Relaxed structures from a DFT study of an O vacancy holding one H in amorphous Ga-Zn oxide (Ga:Zn = 1:1)

They can include metastable forms and reference structures, such as a clean host or a free molecule. Learned potentials proposed many of the starting structures, and made any amorphous part.

A periodic cell (Ga36HO89Zn36, charge +1), relaxed in r2SCAN:
162
Lattice="12.6973 0 0 0 12.6973 0 0 0 12.6973" pbc="T T T"
Zn 2.48 7.972 0.033
O 0.207 12.01 0.022
O 8.051 0.986 0.066
O 5.43 1.075 0.098
H 2.809 5.407 0.097
Zn 7.149 7.37 0.127
O 0.505 7.168 0.235
Zn 6.761 2.475 0.457
Zn 3.702 1.135 0.852
O 7.229 11.309 0.946
O 3.006 12.002 0.912
Ga 0.438 5.481 1.071
Zn 11.997 8.789 1.268
O 7.952 8.538 1.412
O 10.339 12.442 1.383
O 5.9 6.238 1.499
Ga 8.477 12.62 1.528
Ga 11.298 1.475 1.647
Zn 9.977 4.592 1.598
Zn 1.344 11.569 1.684
O 3.093 8.047 1.806
O 0.405 1.797 2.024
O 7.056 3.384 2.141
O 0.653 9.834 2.115
Ga 6.888 9.858 2.126
O 11.749 5.296 2.213
O 10.22 2.822 2.376
Zn 1.84 3.046 2.4
O 8.672 5.828 2.363
O 10.762 7.972 2.537
O 3.339 1.857 2.625
Ga 6.941 5.161 2.591
Zn 4.694 7.341 2.652
Ga 8.958 7.644 2.672
Ga 1.838 8.708 2.943
O 7.871 0.707 3.055
O 5.536 9.059 3.085
O 0.866 7.15 3.322
Ga 1.974 5.556 3.445
Ga 11.746 6.688 3.416
O 7.945 10.623 3.409
O 4.852 11.892 3.486
Ga 7.376 2.374 3.639
O 1.823 12.287 3.698
Ga 3.581 0.48 3.836
O 11.239 0.821 3.79
Zn 0.479 1.032 3.842
Zn 6.693 12.129 3.894
O 3.6 6.265 4.018
Ga 10.356 2.448 4.181
O 6.38 5.222 4.324
Zn 4.427 10.143 4.269
O 8.385 7.982 4.435
O 2.498 9.62 4.409
O 8.706 2.938 4.798
Zn 10.692 11.953 4.834
O 6.019 2.177 4.864
O 1.1 5.108 5.015
Ga 1.426 10.99 4.981
O 1.449 2.07 5.137
O 11.226 6.487 5.114
Ga 8.145 9.875 5.082
O 12.357 10.906 5.243
Zn 7.19 6.58 5.402
O 11.456 3.278 5.476
O 9.911 10.233 5.487
Zn 5.629 3.925 5.57
O 3.87 0.523 5.683
O 7.142 11.586 5.717
Ga 0.603 3.544 5.784
Ga 3.831 6.376 5.853
Zn 9.753 7.503 5.866
O 9.778 0.479 6.094
Zn 0.393 6.667 6.147
Zn 5.671 0.709 6.191
O 5.454 7.243 6.213
O 4.534 9.999 6.31
Zn 10.524 4.889 6.429
O 8.772 5.911 6.442
Ga 11.457 9.758 6.479
Zn 2.291 1.108 6.593
Zn 8.029 2.764 6.643
O 2.34 7.054 6.659
O 7.573 9.029 6.74
O 4.151 4.713 6.777
O 1.812 11.655 6.811
Zn 10.945 1.75 6.903
Ga 8.32 12.416 6.86
O 12.617 8.421 7.007
Ga 5.756 8.854 7.067
O 6.722 4.042 7.343
O 7.151 1.103 7.419
O 9.778 3.215 7.505
Ga 3.364 10.761 7.497
O 12.563 1.026 7.602
O 0.954 3.699 7.586
O 11.816 5.908 7.628
O 10.103 8.398 7.612
O 11.427 10.97 7.877
Ga 0.233 11.97 7.913
Zn 8.071 5.508 8.137
Ga 8.706 9.464 8.196
Zn 2.813 3.646 8.259
Ga 5.366 4.94 8.252
Ga 2.393 7.725 8.34
O 8.544 11.295 8.255
O 2.615 1.632 8.443
Ga 11.635 7.626 8.514
O 2.523 9.531 8.573
O 4.412 11.83 8.573
Zn 0.483 2.261 8.946
O 6.457 6.286 8.851
O 5.897 9.13 8.932
Zn 0.053 5.024 9.057
O 3.896 6.979 9.183
Ga 9.71 3.264 9.328
Zn 7.019 1.184 9.404
Ga 3.707 0.568 9.482
O 1.221 6.871 9.53
O 4.282 4.196 9.571
O 8.868 4.832 9.741
Ga 5.543 7.539 9.833
Zn 11.176 10.572 9.779
Zn 5.614 10.836 9.819
O 0.483 11.642 9.75
O 5.176 1.589 9.923
O 8.806 1.798 9.914
O 11.494 3.439 9.906
O 12.236 8.94 9.896
O 1.649 4.229 10.015
O 9.182 9.555 10.015
Zn 1.307 9.83 10.065
O 11.21 6.545 10.179
Zn 8.684 11.476 10.206
Zn 2.841 5.753 10.264
O 6.969 12.177 10.495
O 0.699 1.763 10.84
O 2.811 12.483 10.926
Ga 4.777 3.001 11.013
Ga 9.733 5.806 11.026
O 10.374 11.981 11.032
Zn 0.002 7.402 11.082
Ga 0.969 0.004 11.199
Zn 9.54 1.139 11.549
Ga 1.701 3.158 11.491
O 5.676 7.337 11.615
Zn 9.643 8.737 11.688
O 2.346 9.569 11.685
O 5.13 10.865 11.729
Ga 11.55 3.405 11.778
O 8.794 7.094 11.863
O 5.995 3.898 12.006
Ga 3.373 11.056 12.101
O 3.302 2.749 12.171
O 3.243 6.043 12.21
O 10.301 4.633 12.348
Ga 6.317 12.267 12.281
Zn 5.239 5.595 12.434
O 11.066 1.828 12.509
O 0.454 4.078 12.545
O 10.933 9.686 12.665
Ga 11.131 11.504 12.668

A periodic cell (Ga36HO89Zn36, charge +1), relaxed in HSE06:
162
Lattice="12.6973 0 0 0 12.6973 0 0 0 12.6973" pbc="T T T"
Zn 2.462 7.972 0.045
O 0.201 12.011 0.011
O 8.05 0.983 0.059
O 5.44 1.057 0.113
H 2.816 5.405 0.106
Zn 7.164 7.366 0.124
O 0.518 7.152 0.222
Zn 6.754 2.472 0.46
Zn 3.713 1.121 0.86
O 3 11.994 0.905
O 7.232 11.307 0.954
Ga 0.444 5.48 1.063
Zn 11.957 8.829 1.305
O 7.942 8.529 1.43
O 10.338 12.454 1.371
O 5.903 6.229 1.503
Ga 8.477 12.626 1.515
Ga 11.3 1.485 1.645
Zn 9.986 4.603 1.598
Zn 1.338 11.576 1.678
O 3.074 8.041 1.818
O 0.403 1.794 2.021
O 7.057 3.38 2.148
O 0.651 9.839 2.119
Ga 6.886 9.853 2.128
O 11.758 5.312 2.205
O 10.239 2.834 2.38
Zn 1.845 3.044 2.375
O 8.668 5.828 2.365
O 3.338 1.854 2.627
Ga 6.941 5.154 2.592
Zn 4.689 7.342 2.643
O 10.751 7.968 2.557
Ga 8.949 7.639 2.684
Ga 1.828 8.714 2.95
O 7.873 0.707 3.039
O 5.519 9.067 3.066
O 0.86 7.164 3.344
Ga 11.747 6.686 3.419
O 7.928 10.61 3.423
Ga 1.97 5.582 3.456
O 4.848 11.9 3.493
Ga 7.385 2.368 3.638
O 1.821 12.292 3.706
Ga 3.578 0.484 3.841
O 11.24 0.827 3.787
Zn 0.481 1.041 3.841
Zn 6.696 12.129 3.873
O 3.6 6.262 4.026
Ga 10.364 2.45 4.179
O 6.383 5.221 4.321
Zn 4.421 10.149 4.264
O 8.382 7.98 4.443
O 2.489 9.632 4.405
O 8.714 2.924 4.793
Zn 10.698 11.957 4.837
O 6.038 2.171 4.867
O 1.093 5.102 5.01
Ga 1.424 10.998 4.981
O 1.438 2.07 5.15
O 11.222 6.48 5.11
Ga 8.15 9.873 5.086
O 12.357 10.899 5.234
Zn 7.188 6.571 5.408
O 11.457 3.275 5.48
O 9.912 10.23 5.489
Zn 5.628 3.918 5.559
O 3.878 0.539 5.679
O 7.131 11.63 5.714
Ga 0.601 3.546 5.787
Ga 3.836 6.379 5.857
Zn 9.752 7.494 5.867
O 9.784 0.48 6.094
Zn 0.39 6.668 6.147
Zn 5.695 0.678 6.172
O 5.454 7.252 6.215
O 4.531 10 6.316
Zn 10.523 4.89 6.434
O 8.768 5.913 6.456
Ga 11.463 9.762 6.475
Zn 2.303 1.107 6.59
Zn 8.032 2.762 6.643
O 2.346 7.047 6.665
O 7.564 9.062 6.742
O 4.157 4.715 6.77
O 1.81 11.65 6.811
Zn 10.945 1.752 6.902
Ga 8.323 12.431 6.856
O 12.606 8.419 7.002
Ga 5.754 8.858 7.071
O 6.721 4.04 7.335
O 7.161 1.108 7.431
O 9.779 3.216 7.515
Ga 3.356 10.749 7.501
O 12.553 1.023 7.62
O 0.957 3.699 7.585
O 11.814 5.914 7.63
O 10.105 8.403 7.603
O 11.442 10.969 7.869
Ga 0.238 11.975 7.915
Zn 8.061 5.497 8.147
Ga 5.366 4.927 8.242
Ga 8.727 9.485 8.175
O 8.562 11.307 8.24
Zn 2.817 3.636 8.265
Ga 2.391 7.712 8.344
O 2.621 1.625 8.444
Ga 11.632 7.63 8.51
O 2.509 9.517 8.56
O 4.39 11.815 8.587
O 6.441 6.279 8.839
Zn 0.49 2.26 8.947
O 5.879 9.119 8.932
Zn 0.067 5.023 9.041
O 3.885 6.98 9.2
Ga 9.713 3.267 9.333
Zn 7.021 1.182 9.412
Ga 3.706 0.563 9.486
O 1.218 6.857 9.526
O 4.29 4.188 9.561
O 8.874 4.832 9.748
O 0.486 11.641 9.747
Ga 5.539 7.527 9.83
Zn 11.188 10.577 9.769
Zn 5.607 10.826 9.825
O 5.17 1.581 9.934
O 8.808 1.811 9.925
O 11.495 3.448 9.912
O 12.241 8.939 9.893
O 1.659 4.217 10.013
O 9.186 9.566 9.994
Zn 1.313 9.828 10.063
O 11.188 6.57 10.175
Zn 8.686 11.481 10.19
Zn 2.838 5.749 10.275
O 6.969 12.166 10.5
O 0.702 1.758 10.841
O 2.805 12.476 10.924
Ga 4.77 3 11.008
Ga 9.734 5.808 11.027
O 10.372 11.982 11.029
Zn 12.693 7.391 11.073
Ga 0.969 0.001 11.194
Ga 1.7 3.15 11.487
Zn 9.546 1.144 11.554
O 5.7 7.317 11.603
Zn 9.656 8.742 11.655
O 2.352 9.568 11.685
O 5.127 10.865 11.735
Ga 11.555 3.414 11.779
O 8.814 7.101 11.871
O 5.983 3.888 12.004
Ga 3.372 11.053 12.099
O 3.299 2.739 12.16
O 3.246 6.034 12.216
O 10.312 4.642 12.345
Ga 6.319 12.257 12.283
Zn 5.24 5.592 12.442
O 11.066 1.844 12.512
O 0.461 4.076 12.541
O 10.919 9.699 12.67
Ga 11.126 11.514 12.661
